Relaxed crystal structures

Mn3CoRh2As3 (Amm2), relaxed in r2SCAN:
{"group": "Amm2", "cell": {"a": 3.68, "b": 11.144, "c": 6.344}, "sites": [["Mn", "2a", 0, 0, 0], ["Mn", "4d", 0, 0.2073, 0.3945], ["Co", "2b", 0.5, 0, 0.3355], ["Rh", "4e", 0.5, 0.1291, 0.7239], ["As", "2a", 0, 0, 0.5718], ["As", "4e", 0.5, 0.1621, 0.105]]}

Mn3Rh (Pm-3m), relaxed in r2SCAN:
{"group": "Pm-3m", "cell": {"a": 3.83}, "sites": [["Rh", "1a", 0, 0, 0], ["Mn", "3c", 0, 0.5, 0.5]]}

CoRh8 (I4/mmm), relaxed in r2SCAN:
{"group": "I4/mmm", "cell": {"a": 8.016, "c": 3.778}, "sites": [["Co", "2a", 0, 0, 0], ["Rh", "8h", 0.3353, 0.3353, 0], ["Rh", "8i", 0.3317, 0, 0]]}

CoRh9 (C2/m), relaxed in r2SCAN:
{"group": "C2/m", "cell": {"a": 13.633, "b": 3.779, "c": 5.35, "beta": 101.34}, "sites": [["Co", "2a", 0, 0, 0], ["Rh", "2c", 0, 0, 0.5], ["Rh", "4i", 0.1987, 0, 0.0999], ["Rh", "4i", 0.2005, 0, 0.6003], ["Rh", "4i", 0.4013, 0, 0.1974], ["Rh", "4i", 0.4022, 0, 0.7039]]}

CoRh9 (C2/m), relaxed in PBE:
{"group": "C2/m", "cell": {"a": 13.726, "b": 3.807, "c": 5.387, "beta": 101.38}, "sites": [["Co", "2a", 0, 0, 0], ["Rh", "2c", 0, 0, 0.5], ["Rh", "4i", 0.1986, 0, 0.0997], ["Rh", "4i", 0.2002, 0, 0.5999], ["Rh", "4i", 0.4012, 0, 0.1975], ["Rh", "4i", 0.4022, 0, 0.7042]]}
